Relaxed point defects in BaIn4O7 (Cmcm)

Each is one defect in a periodic cell, named by the atoms that it adds and removes. Nearby atoms may have rearranged, and its site needn't be the most stable one. Unless it was free, the lattice is the bulk crystal's, which may come from another functional.

One O vacancy (Ba10In40O69, charge +2), loosely relaxed in r2SCAN:
119
Lattice="-8.2403 -5.3865 0 8.2403 -5.3865 0 0 0 19.0514" pbc="T T T"
O 0 -3.435 0.691
O -1.669 -8.949 0.833
O 1.669 -8.949 0.833
O -3.268 -3.533 0.84
O 3.268 -3.534 0.84
In -1.658 -2.077 1.248
In 1.658 -2.077 1.248
In 0 -7.591 1.273
In -3.305 -7.532 1.279
In 3.305 -7.532 1.28
O -4.932 -6.167 2.132
O 4.931 -6.168 2.132
O 0 -0.775 2.107
O -1.585 -6.168 2.151
O 1.584 -6.167 2.151
In -0.001 -4.658 2.318
In -6.586 -4.681 2.715
In -3.288 -4.668 2.723
In 3.288 -4.668 2.723
In 6.586 -4.68 2.715
O 0 -8.685 3.099
O -1.561 -3.355 3.059
O 1.561 -3.356 3.057
O -4.938 -3.272 3.106
O 4.937 -3.272 3.107
Ba -1.658 -7.398 4.76
Ba 1.658 -7.398 4.761
Ba -4.969 -7.32 4.761
Ba 4.965 -7.319 4.762
O -6.575 -5.287 4.762
O -3.202 -5.326 4.762
O 3.201 -5.326 4.761
O 6.574 -5.287 4.762
Ba 0.001 -1.924 4.762
O -0.001 -8.685 6.425
O -4.939 -3.272 6.416
O 4.937 -3.272 6.416
O -1.562 -3.356 6.465
O 1.561 -3.356 6.466
In -6.586 -4.681 6.808
In -3.289 -4.667 6.8
In 3.288 -4.668 6.8
In 6.585 -4.681 6.808
In 0 -4.658 7.205
O -4.932 -6.167 7.391
O -1.585 -6.168 7.371
O 1.584 -6.167 7.371
O 4.932 -6.168 7.392
O 0 -0.775 7.417
In -3.305 -7.532 8.243
In 3.304 -7.532 8.243
In 0 -7.591 8.251
In -1.658 -2.077 8.276
In 1.658 -2.077 8.276
O -1.669 -8.949 8.69
O 1.668 -8.949 8.69
O -3.268 -3.534 8.683
O 3.268 -3.534 8.683
O 0 -3.435 8.832
O 0 -7.256 10.314
O -3.294 -7.244 10.314
O 3.293 -7.244 10.314
O -1.664 -1.828 10.36
O 1.663 -1.828 10.359
In -1.653 -8.663 10.814
In 1.653 -8.663 10.814
In -3.292 -3.262 10.816
In 3.292 -3.262 10.815
In 0 -3.224 10.903
O 0 -10.001 11.601
O -4.93 -4.613 11.598
O -1.644 -4.614 11.608
O 1.644 -4.615 11.608
O 4.93 -4.613 11.598
In -3.296 -6.102 12.247
In 0 -6.107 12.241
In 3.296 -6.102 12.247
In -6.579 -6.084 12.267
In 6.579 -6.083 12.267
O -4.941 -7.484 12.599
O -1.649 -7.484 12.585
O 1.649 -7.484 12.585
O 4.941 -7.483 12.6
O 0 -2.062 12.646
Ba 0 -8.813 14.287
O -3.301 -5.47 14.287
O 0 -5.477 14.287
O 3.301 -5.471 14.287
O -6.583 -5.434 14.287
O 6.583 -5.434 14.287
Ba -1.651 -3.455 14.288
Ba 1.651 -3.456 14.288
Ba -4.941 -3.428 14.287
Ba 4.942 -3.428 14.288
O 0 -2.062 15.929
O -4.94 -7.483 15.975
O -1.649 -7.483 15.99
O 1.65 -7.483 15.989
O 4.941 -7.483 15.975
In -6.579 -6.083 16.307
In -3.296 -6.101 16.327
In 0 -6.107 16.333
In 3.296 -6.101 16.327
In 6.579 -6.083 16.307
O 0 -10 16.973
O -4.93 -4.612 16.975
O -1.644 -4.614 16.965
O 1.645 -4.614 16.965
O 4.931 -4.612 16.975
In 0 -3.224 17.672
In -1.653 -8.663 17.761
In 1.654 -8.662 17.761
In -3.292 -3.262 17.759
In 3.293 -3.261 17.759
O -1.664 -1.828 18.215
O 1.663 -1.828 18.216
O 0 -7.256 18.261
O -3.294 -7.243 18.26
O 3.294 -7.243 18.26

One O vacancy (Ba10In40O69, charge +1, atomic moments summing to 0.6 μB), loosely relaxed in r2SCAN:
119
Lattice="-8.2403 -5.3865 0 8.2403 -5.3865 0 0 0 19.0514" pbc="T T T"
O 0 -3.472 0.728
O -1.661 -8.939 0.822
O 1.661 -8.938 0.822
O -3.278 -3.529 0.827
O 3.279 -3.529 0.828
In 0 -7.558 1.278
In -3.303 -7.517 1.28
In 3.303 -7.517 1.28
In -1.656 -2.083 1.259
In 1.656 -2.083 1.259
O -4.939 -6.157 2.112
O -1.621 -6.162 2.114
O 1.621 -6.162 2.114
O 4.939 -6.157 2.111
O 0 -0.768 2.094
In 0 -4.662 2.437
In -6.588 -4.676 2.714
In -3.293 -4.667 2.721
In 3.293 -4.668 2.721
In 6.588 -4.676 2.714
O 0 -8.677 3.089
O -4.943 -3.27 3.099
O -1.593 -3.324 3.061
O 1.592 -3.325 3.061
O 4.942 -3.27 3.1
Ba -1.645 -7.365 4.762
Ba 1.645 -7.365 4.762
Ba -4.963 -7.32 4.762
Ba 4.96 -7.32 4.762
O -6.58 -5.288 4.762
O -3.22 -5.317 4.761
O 3.22 -5.317 4.762
O 6.579 -5.288 4.762
Ba 0.001 -1.933 4.762
O 0 -8.677 6.435
O -4.943 -3.27 6.424
O 4.942 -3.27 6.423
O -1.593 -3.324 6.463
O 1.592 -3.325 6.463
In -6.588 -4.676 6.81
In -3.293 -4.667 6.802
In 3.292 -4.667 6.802
In 6.587 -4.676 6.809
In 0 -4.662 7.086
O -4.94 -6.157 7.411
O -1.621 -6.162 7.409
O 1.621 -6.162 7.408
O 4.939 -6.157 7.412
O -0.001 -0.767 7.43
In 0 -7.557 8.247
In -3.303 -7.517 8.243
In 3.302 -7.517 8.243
In -1.656 -2.082 8.264
In 1.656 -2.083 8.264
O -1.661 -8.938 8.701
O 1.661 -8.938 8.701
O -3.278 -3.529 8.695
O 3.278 -3.529 8.695
O 0 -3.471 8.794
O 0 -7.254 10.328
O -3.296 -7.246 10.331
O 3.295 -7.246 10.331
O -1.658 -1.838 10.359
O 1.657 -1.838 10.359
In -1.652 -8.662 10.812
In 1.652 -8.662 10.812
In -3.293 -3.266 10.812
In 3.293 -3.266 10.812
In 0 -3.24 10.871
O 0 -10.005 11.612
O -4.934 -4.618 11.61
O -1.645 -4.619 11.617
O 1.645 -4.619 11.617
O 4.934 -4.618 11.61
In -3.297 -6.108 12.245
In 0 -6.111 12.24
In 3.297 -6.108 12.245
In -6.583 -6.093 12.26
In 6.583 -6.093 12.26
O -4.943 -7.492 12.604
O -1.649 -7.491 12.595
O 1.649 -7.491 12.595
O 4.944 -7.492 12.604
O 0 -2.081 12.634
Ba 0 -8.822 14.287
O -3.3 -5.477 14.287
O 0 -5.481 14.287
O 3.3 -5.476 14.287
O -6.586 -5.449 14.287
O 6.586 -5.449 14.287
Ba -1.648 -3.459 14.288
Ba 1.649 -3.46 14.288
Ba -4.942 -3.438 14.287
Ba 4.943 -3.438 14.287
O 0 -2.081 15.939
O -4.943 -7.492 15.97
O -1.649 -7.491 15.98
O 1.649 -7.491 15.98
O 4.944 -7.492 15.969
In -6.583 -6.094 16.314
In -3.297 -6.108 16.329
In 0 -6.111 16.335
In 3.297 -6.108 16.329
In 6.583 -6.094 16.314
O 0 -10.005 16.962
O -4.934 -4.618 16.964
O -1.645 -4.619 16.957
O 1.645 -4.619 16.957
O 4.934 -4.618 16.964
In 0 -3.239 17.703
In -1.652 -8.663 17.763
In 1.652 -8.663 17.763
In -3.293 -3.266 17.762
In 3.293 -3.266 17.762
O 0 -7.254 18.247
O -3.296 -7.246 18.243
O 3.295 -7.246 18.244
O -1.658 -1.838 18.216
O 1.657 -1.838 18.216

One Ba vacancy (Ba9In40O70, charge -2), loosely relaxed in r2SCAN:
119
Lattice="-8.2403 -5.3865 0 8.2403 -5.3865 0 0 0 19.0514" pbc="T T T"
O -1.643 -8.893 0.805
O 1.647 -8.893 0.805
O -3.297 -3.535 0.791
O 0.002 -3.548 0.805
O 3.301 -3.535 0.791
In -3.307 -7.5 1.295
In 3.31 -7.499 1.295
In 0.001 -7.441 1.292
In -1.626 -2.123 1.304
In 1.629 -2.123 1.304
O 0.002 -0.708 1.94
O -4.97 -6.143 2.057
O -1.669 -6.145 2.069
O 1.672 -6.145 2.069
O 4.973 -6.143 2.057
In -6.626 -4.666 2.721
In -3.31 -4.679 2.743
In 3.314 -4.679 2.744
In 6.629 -4.667 2.722
In 0.002 -4.592 2.843
O 0.001 -8.626 3.047
O -1.668 -3.322 3.043
O 1.672 -3.322 3.044
O -4.915 -3.279 3.061
O 4.918 -3.279 3.061
Ba -1.721 -7.387 4.76
Ba 1.722 -7.388 4.76
Ba -5.277 -7.279 4.76
Ba 5.281 -7.281 4.76
O -3.338 -5.371 4.759
O 0.002 -5.438 4.76
O 3.342 -5.374 4.759
O -6.582 -5.14 4.759
O 6.586 -5.144 4.759
O 0.001 -8.626 6.472
O -4.915 -3.279 6.459
O -1.668 -3.322 6.475
O 1.671 -3.322 6.475
O 4.918 -3.279 6.458
In 0.001 -4.592 6.677
In -6.626 -4.666 6.798
In -3.31 -4.678 6.776
In 3.313 -4.678 6.774
In 6.629 -4.667 6.797
O -4.969 -6.143 7.462
O -1.669 -6.145 7.451
O 1.671 -6.145 7.45
O 4.973 -6.143 7.463
O 0.002 -0.709 7.576
In -3.307 -7.5 8.225
In 3.31 -7.498 8.225
In 0.001 -7.441 8.227
In -1.626 -2.122 8.215
In 1.629 -2.123 8.214
O -1.643 -8.895 8.714
O 1.647 -8.893 8.714
O -3.297 -3.534 8.729
O 0.002 -3.547 8.714
O 3.3 -3.535 8.728
O -1.646 -1.863 10.348
O 1.649 -1.863 10.347
O -3.296 -7.236 10.35
O 0.001 -7.229 10.352
O 3.299 -7.235 10.35
In -1.645 -8.654 10.789
In 1.648 -8.653 10.789
In -3.294 -3.27 10.797
In 0.002 -3.276 10.791
In 3.297 -3.27 10.796
O 0.002 -10.016 11.63
O -4.947 -4.632 11.632
O -1.647 -4.634 11.637
O 1.651 -4.633 11.637
O 4.95 -4.632 11.632
In -6.591 -6.125 12.232
In -3.294 -6.123 12.238
In 0.002 -6.122 12.242
In 3.297 -6.123 12.238
In 6.595 -6.125 12.233
O -4.941 -7.515 12.61
O -1.646 -7.517 12.608
O 1.649 -7.517 12.608
O 4.944 -7.515 12.611
O 0.002 -2.129 12.606
Ba 0.001 -8.859 14.285
O -6.591 -5.499 14.285
O -3.294 -5.492 14.286
O 0.001 -5.492 14.285
O 3.296 -5.492 14.286
O 6.594 -5.499 14.285
Ba -4.944 -3.47 14.285
Ba -1.644 -3.464 14.285
Ba 1.646 -3.463 14.285
Ba 4.948 -3.469 14.285
O -4.941 -7.514 15.96
O -1.645 -7.517 15.963
O 1.649 -7.517 15.962
O 4.945 -7.514 15.96
O 0.002 -2.129 15.964
In -6.592 -6.125 16.339
In -3.294 -6.123 16.333
In 0.002 -6.121 16.329
In 3.297 -6.123 16.333
In 6.595 -6.124 16.338
O 0.002 -10.015 16.94
O -4.948 -4.631 16.938
O -1.647 -4.633 16.933
O 1.651 -4.633 16.933
O 4.951 -4.631 16.939
In -1.645 -8.652 17.782
In 1.648 -8.652 17.782
In -3.295 -3.269 17.774
In 0.002 -3.275 17.779
In 3.297 -3.269 17.775
O -3.295 -7.235 18.221
O 0.002 -7.227 18.219
O 3.299 -7.235 18.221
O -1.646 -1.862 18.223
O 1.649 -1.862 18.223

One Ba vacancy (Ba9In40O70, charge -1, atomic moments summing to 0.8 μB), loosely relaxed in r2SCAN:
119
Lattice="-8.2403 -5.3865 0 8.2403 -5.3865 0 0 0 19.0514" pbc="T T T"
O -1.638 -8.881 0.784
O 1.644 -8.881 0.784
O 0.002 -3.565 0.812
O -3.307 -3.544 0.797
O 3.312 -3.543 0.796
In -3.307 -7.506 1.289
In 3.311 -7.506 1.29
In 0.002 -7.425 1.275
In -1.626 -2.15 1.296
In 1.63 -2.15 1.296
O 0.002 -0.718 1.951
O -4.991 -6.154 2.077
O -1.678 -6.153 2.082
O 1.683 -6.153 2.083
O 4.995 -6.154 2.077
In -6.631 -4.662 2.633
In 6.636 -4.663 2.632
In -3.313 -4.693 2.73
In 3.317 -4.692 2.728
In 0.002 -4.594 2.844
O 0.002 -8.635 3.029
O -4.937 -3.306 3.067
O -1.675 -3.333 3.05
O 1.679 -3.333 3.05
O 4.942 -3.307 3.065
Ba -1.719 -7.375 4.76
Ba 1.722 -7.375 4.76
Ba -5.269 -7.314 4.761
Ba 5.273 -7.314 4.761
O -3.41 -5.378 4.76
O 0.003 -5.441 4.76
O 3.416 -5.377 4.76
O -6.729 -5.121 4.759
O 6.728 -5.121 4.759
O 0.001 -8.637 6.489
O -4.938 -3.307 6.453
O -1.675 -3.334 6.47
O 1.678 -3.334 6.47
O 4.94 -3.308 6.455
In 0.002 -4.596 6.676
In -3.313 -4.692 6.79
In 3.316 -4.693 6.791
In -6.632 -4.664 6.885
In 6.636 -4.664 6.885
O -4.991 -6.154 7.442
O -1.679 -6.154 7.437
O 1.682 -6.155 7.437
O 4.994 -6.155 7.442
O 0.002 -0.721 7.563
In -3.308 -7.507 8.231
In 3.31 -7.508 8.23
In 0.001 -7.428 8.244
In 1.63 -2.15 8.223
In -1.627 -2.15 8.223
O -1.64 -8.884 8.735
O 1.642 -8.884 8.734
O 0.002 -3.565 8.707
O -3.307 -3.544 8.722
O 3.311 -3.544 8.723
O -3.298 -7.231 10.346
O 3.3 -7.231 10.346
O -1.646 -1.867 10.34
O 1.648 -1.868 10.34
O 0.001 -7.219 10.357
In -1.645 -8.642 10.812
In 1.648 -8.642 10.812
In -3.296 -3.267 10.802
In 0.001 -3.279 10.797
In 3.299 -3.268 10.803
O 0.001 -10.009 11.628
O -4.95 -4.624 11.627
O -1.65 -4.627 11.632
O 1.653 -4.627 11.632
O 4.953 -4.625 11.628
In -6.592 -6.12 12.233
In -3.297 -6.113 12.244
In 3.298 -6.113 12.244
In 6.594 -6.121 12.234
In 0.001 -6.11 12.252
O -4.94 -7.505 12.608
O -1.647 -7.501 12.616
O 1.649 -7.502 12.616
O 4.943 -7.505 12.607
O 0.002 -2.121 12.602
Ba 0.002 -8.857 14.283
O -6.591 -5.493 14.286
O -3.294 -5.478 14.286
O 0.001 -5.468 14.285
O 3.296 -5.478 14.286
O 6.593 -5.493 14.286
Ba -4.944 -3.463 14.284
Ba 4.945 -3.462 14.284
Ba -1.648 -3.448 14.285
Ba 1.653 -3.45 14.285
O -4.94 -7.504 15.964
O -1.646 -7.5 15.954
O 1.649 -7.5 15.955
O 4.943 -7.504 15.964
O 0.003 -2.12 15.969
In -6.592 -6.12 16.338
In -3.297 -6.112 16.328
In 0.001 -6.108 16.317
In 3.299 -6.113 16.328
In 6.595 -6.12 16.338
O 0.002 -10.007 16.941
O -4.95 -4.622 16.942
O -1.65 -4.624 16.938
O 1.653 -4.624 16.938
O 4.954 -4.623 16.942
In -1.644 -8.639 17.758
In 1.648 -8.639 17.759
In -3.296 -3.267 17.769
In 0.002 -3.277 17.775
In 3.3 -3.266 17.768
O -3.298 -7.229 18.226
O 0.002 -7.215 18.213
O 3.301 -7.23 18.226
O -1.646 -1.866 18.232
O 1.649 -1.866 18.232

One In vacancy (Ba10In39O70, charge -3), loosely relaxed in r2SCAN:
119
Lattice="-8.2403 -5.3865 0 8.2403 -5.3865 0 0 0 19.0514" pbc="T T T"
O -1.917 -9.159 0.731
O 1.917 -9.158 0.732
O 0.001 -3.553 0.777
O -3.313 -3.475 0.811
O 3.313 -3.474 0.811
In -3.178 -7.502 1.299
In 3.178 -7.502 1.3
In -1.67 -2.122 1.301
In 1.67 -2.121 1.301
O -0.001 -0.818 2.071
O -4.978 -6.184 2.171
O 4.977 -6.185 2.17
O -1.864 -6.056 2.219
O 1.863 -6.056 2.219
In 0 -4.831 2.565
In -6.646 -4.629 2.657
In -3.347 -4.645 2.728
In 3.346 -4.644 2.728
In 6.646 -4.629 2.656
O -4.951 -3.282 3.117
O -1.627 -3.312 3.07
O 1.626 -3.311 3.07
O 4.951 -3.282 3.117
O 0 -8.758 3.174
Ba -4.947 -7.311 4.744
Ba -1.635 -7.314 4.691
Ba 1.634 -7.314 4.69
Ba 4.947 -7.312 4.743
O 0 -5.288 4.749
Ba 0 -1.996 4.693
O -6.592 -5.336 4.783
O -3.322 -5.286 4.839
O 3.322 -5.286 4.839
O 6.592 -5.336 4.782
O 0 -8.639 6.453
O -1.645 -3.259 6.463
O 1.644 -3.259 6.463
O -4.955 -3.248 6.459
O 4.955 -3.248 6.459
In 0 -4.658 6.767
In -6.598 -4.648 6.756
In -3.301 -4.643 6.812
In 3.301 -4.643 6.811
In 6.598 -4.648 6.756
O -4.947 -6.134 7.491
O -1.637 -6.129 7.479
O 1.636 -6.129 7.479
O 4.947 -6.133 7.49
O 0 -0.742 7.476
In -3.287 -7.482 8.234
In 0 -7.488 8.233
In 3.287 -7.482 8.234
In -1.643 -2.087 8.235
In 1.643 -2.088 8.235
O -1.646 -8.914 8.712
O 1.647 -8.914 8.712
O -3.297 -3.519 8.717
O 0 -3.52 8.712
O 3.298 -3.519 8.717
O -3.293 -7.24 10.346
O 0 -7.242 10.347
O 3.293 -7.24 10.346
O -1.649 -1.854 10.349
O 1.649 -1.854 10.349
In -1.645 -8.665 10.8
In 1.646 -8.665 10.8
In -3.296 -3.274 10.804
In 0 -3.279 10.8
In 3.297 -3.274 10.804
O 0 -10.025 11.601
O -4.944 -4.635 11.594
O -1.644 -4.635 11.599
O 1.645 -4.635 11.599
O 4.944 -4.635 11.594
In -3.291 -6.123 12.246
In 3.291 -6.123 12.247
In -6.591 -6.12 12.25
In 0 -6.125 12.256
In 6.592 -6.12 12.25
O -4.943 -7.513 12.6
O -1.643 -7.52 12.601
O 1.644 -7.52 12.601
O 4.944 -7.513 12.6
O 0.001 -2.128 12.6
Ba 0.001 -8.856 14.316
O -6.587 -5.489 14.27
O -3.28 -5.479 14.253
O 0 -5.474 14.274
O 3.28 -5.479 14.253
O 6.588 -5.489 14.27
Ba -4.937 -3.463 14.305
Ba 4.937 -3.463 14.305
Ba -1.649 -3.437 14.313
Ba 1.65 -3.437 14.313
O -1.681 -7.523 15.939
O 1.682 -7.523 15.94
O -4.947 -7.485 15.962
O 4.947 -7.485 15.962
O 0 -2.086 15.96
In -3.287 -6.102 16.336
In 0 -6.131 16.33
In 3.287 -6.101 16.337
In -6.581 -6.076 16.376
In 6.582 -6.076 16.376
O 0 -10.016 16.909
O -4.901 -4.618 16.875
O -1.657 -4.595 16.897
O 1.658 -4.595 16.897
O 4.902 -4.618 16.875
In 0 -3.263 17.758
In -3.342 -3.248 17.787
In 3.342 -3.247 17.787
In -1.571 -8.559 17.866
In 1.571 -8.557 17.867
O -0.001 -7.186 18.143
O -3.29 -7.183 18.229
O 3.289 -7.182 18.229
O -1.65 -1.859 18.226
O 1.649 -1.859 18.226

One In vacancy (Ba10In39O70, charge -2, atomic moments summing to 0.8 μB), loosely relaxed in r2SCAN:
119
Lattice="-8.2403 -5.3865 0 8.2403 -5.3865 0 0 0 19.0514" pbc="T T T"
O -1.827 -9.115 0.778
O 1.827 -9.114 0.778
O 0.001 -3.572 0.779
O -3.334 -3.49 0.819
O 3.335 -3.491 0.819
In -3.169 -7.503 1.302
In 3.17 -7.501 1.302
In -1.666 -2.154 1.285
In 1.666 -2.154 1.285
O 0 -0.814 2.086
O -4.965 -6.199 2.161
O 4.965 -6.199 2.16
O -1.853 -6.07 2.241
O 1.853 -6.069 2.241
In 0 -4.837 2.564
In -6.567 -4.712 2.633
In 6.567 -4.712 2.634
In -3.329 -4.638 2.731
In 3.329 -4.638 2.732
O 0 -8.787 3.105
O -4.956 -3.288 3.126
O -1.623 -3.308 3.073
O 1.623 -3.309 3.073
O 4.956 -3.289 3.127
Ba -4.967 -7.312 4.747
Ba -1.644 -7.279 4.714
Ba 1.643 -7.279 4.714
Ba 4.967 -7.312 4.747
O -6.628 -5.283 4.744
O 6.627 -5.285 4.744
Ba 0 -2.006 4.692
O -3.331 -5.286 4.841
O 0 -5.28 4.752
O 3.33 -5.287 4.841
O -0.001 -8.629 6.431
O 4.954 -3.24 6.45
O -1.646 -3.256 6.458
O 1.645 -3.256 6.458
O -4.955 -3.24 6.45
In 0 -4.653 6.781
In -6.6 -4.638 6.762
In -3.303 -4.637 6.822
In 3.303 -4.637 6.821
In 6.599 -4.638 6.761
O 0 -0.735 7.447
O -4.96 -6.128 7.466
O -1.641 -6.127 7.465
O 1.64 -6.127 7.465
O 4.959 -6.128 7.466
In -3.29 -7.482 8.239
In -0.001 -7.487 8.233
In 3.289 -7.481 8.239
In -1.641 -2.086 8.238
In 1.641 -2.087 8.238
O -1.644 -8.911 8.7
O 1.644 -8.91 8.7
O -3.298 -3.514 8.712
O 0 -3.516 8.707
O 3.298 -3.515 8.712
O -3.294 -7.238 10.339
O 0 -7.241 10.339
O 3.293 -7.237 10.339
O -1.648 -1.852 10.342
O 1.648 -1.852 10.342
In -1.645 -8.662 10.799
In 1.646 -8.662 10.799
In -3.297 -3.272 10.807
In 0 -3.277 10.804
In 3.297 -3.272 10.807
O 0 -10.022 11.594
O -4.945 -4.632 11.587
O -1.645 -4.633 11.594
O 1.646 -4.633 11.594
O 4.945 -4.632 11.587
In -6.592 -6.115 12.252
In -3.292 -6.117 12.251
In 0 -6.121 12.257
In 3.292 -6.118 12.251
In 6.592 -6.116 12.252
O -4.942 -7.506 12.595
O -1.645 -7.514 12.594
O 1.646 -7.514 12.594
O 4.943 -7.506 12.595
O 0 -2.123 12.596
Ba 0.001 -8.852 14.315
O -6.588 -5.487 14.274
O -3.286 -5.476 14.261
O 0 -5.473 14.277
O 3.287 -5.476 14.261
O 6.589 -5.487 14.274
Ba -4.938 -3.46 14.307
Ba 4.938 -3.459 14.308
Ba -1.652 -3.438 14.312
Ba 1.653 -3.438 14.313
O -1.684 -7.519 15.941
O 1.685 -7.519 15.94
O -4.946 -7.482 15.971
O 4.947 -7.481 15.971
O 0.001 -2.089 15.965
In -3.288 -6.103 16.341
In 0 -6.136 16.33
In 3.289 -6.102 16.34
In -6.585 -6.079 16.372
In 6.586 -6.079 16.372
O 0 -10.018 16.928
O -4.92 -4.618 16.911
O -1.663 -4.599 16.911
O 1.664 -4.599 16.911
O 4.922 -4.617 16.912
In 0.001 -3.277 17.75
In -3.34 -3.253 17.784
In 3.341 -3.253 17.784
In -1.571 -8.565 17.857
In 1.571 -8.564 17.856
O 0 -7.195 18.147
O -3.282 -7.201 18.243
O 3.283 -7.2 18.243
O -1.648 -1.871 18.233
O 1.649 -1.871 18.233

One interstitial O atom (Ba10In40O71, charge -2), loosely relaxed in r2SCAN:
121
Lattice="-8.2403 -5.3865 0 8.2403 -5.3865 0 0 0 19.0514" pbc="T T T"
O -6.597 -5.337 0.485
O -1.674 -8.863 0.831
O -3.274 -3.478 0.829
O 0.004 -3.464 0.808
O 3.293 -3.467 0.808
O 1.647 -8.319 0.95
In 1.652 -1.932 1.118
In -3.3 -7.458 1.282
In -0.097 -7.298 1.295
In 3.392 -7.301 1.294
In -1.645 -2.072 1.28
O -1.61 -6.046 2.106
O 4.898 -6.045 2.107
O 1.643 -5.907 2.201
O -4.662 -6.138 2.259
O -0.293 -0.747 2.263
In -6.597 -4.548 2.467
In -3.288 -4.592 2.754
In 6.576 -4.588 2.758
In 0.044 -4.51 2.752
In 3.248 -4.51 2.751
O 1.646 -3.03 3.019
O -3.293 -8.616 3.12
O -0.03 -8.585 3.065
O 3.321 -8.586 3.066
O -1.657 -3.233 3.117
Ba 1.64 -7.306 4.692
Ba -4.944 -7.184 4.747
O -6.595 -5.159 4.695
Ba -0.008 -1.798 4.747
Ba -1.645 -7.251 4.757
Ba 4.945 -7.252 4.757
O -3.256 -5.214 4.845
O 0.018 -5.228 4.789
O 3.274 -5.23 4.788
O 6.546 -5.213 4.848
O 1.647 -3.194 6.448
O -3.305 -8.578 6.464
O -0.005 -8.587 6.456
O 3.297 -8.586 6.455
O -1.643 -3.193 6.465
In -6.594 -4.592 6.752
In -3.288 -4.593 6.832
In 0.006 -4.592 6.787
In 3.288 -4.592 6.786
In 6.58 -4.593 6.833
O -4.959 -6.086 7.471
O -1.642 -6.098 7.488
O 1.646 -6.092 7.468
O 4.934 -6.099 7.489
O 0.011 -0.7 7.472
In 0.006 -7.445 8.25
In 1.647 -2.058 8.249
In -3.301 -7.447 8.252
In 3.286 -7.444 8.25
In -1.646 -2.061 8.253
O -1.649 -8.89 8.718
O 1.647 -8.891 8.699
O -3.298 -3.503 8.718
O 0.002 -3.505 8.707
O 3.293 -3.505 8.707
O -3.299 -7.272 10.354
O 0.001 -7.274 10.358
O 3.294 -7.275 10.358
O -1.648 -1.885 10.355
O 1.647 -1.89 10.355
In -1.646 -8.709 10.808
In 1.647 -8.715 10.796
In -3.299 -3.324 10.808
In 0.001 -3.331 10.8
In 3.294 -3.332 10.8
O 0.003 -10.074 11.597
O -4.949 -4.688 11.598
O -1.644 -4.687 11.596
O 1.647 -4.691 11.607
O 4.94 -4.686 11.596
In -3.3 -6.181 12.249
In 6.594 -6.182 12.249
In -6.593 -6.186 12.255
In 0.001 -6.189 12.262
In 3.294 -6.189 12.262
O -1.65 -7.577 12.607
O 1.648 -7.587 12.61
O -3.295 -2.191 12.608
O 0.002 -2.194 12.601
O 3.294 -2.194 12.601
Ba 0.003 -8.932 14.32
O -6.593 -5.576 14.284
O -3.293 -5.555 14.263
O 0.012 -5.591 14.294
O 3.283 -5.592 14.294
O 6.588 -5.555 14.262
Ba -4.948 -3.547 14.32
Ba -1.646 -3.548 14.287
Ba 1.647 -3.548 14.307
Ba 4.944 -3.549 14.286
O -1.659 -7.597 15.938
O -3.286 -2.211 15.937
O -0.036 -2.217 15.91
O 3.332 -2.216 15.909
O 1.648 -7.731 16.071
In 0.038 -6.269 16.344
In 3.257 -6.27 16.344
In -6.593 -6.232 16.333
In -3.294 -6.2 16.323
In 6.588 -6.201 16.322
O -0.05 -10.124 16.925
O 1.647 -4.796 16.905
O -4.898 -4.738 16.926
O -1.649 -4.718 16.954
O 4.946 -4.718 16.953
In -0.043 -3.398 17.74
In 3.34 -3.4 17.739
In -1.652 -8.725 17.779
In -3.293 -3.341 17.778
In 1.647 -8.946 18.01
O 1.65 -2.156 18.023
O -3.304 -7.298 18.202
O -0.061 -7.315 18.211
O 3.355 -7.316 18.209
O -1.644 -1.911 18.202
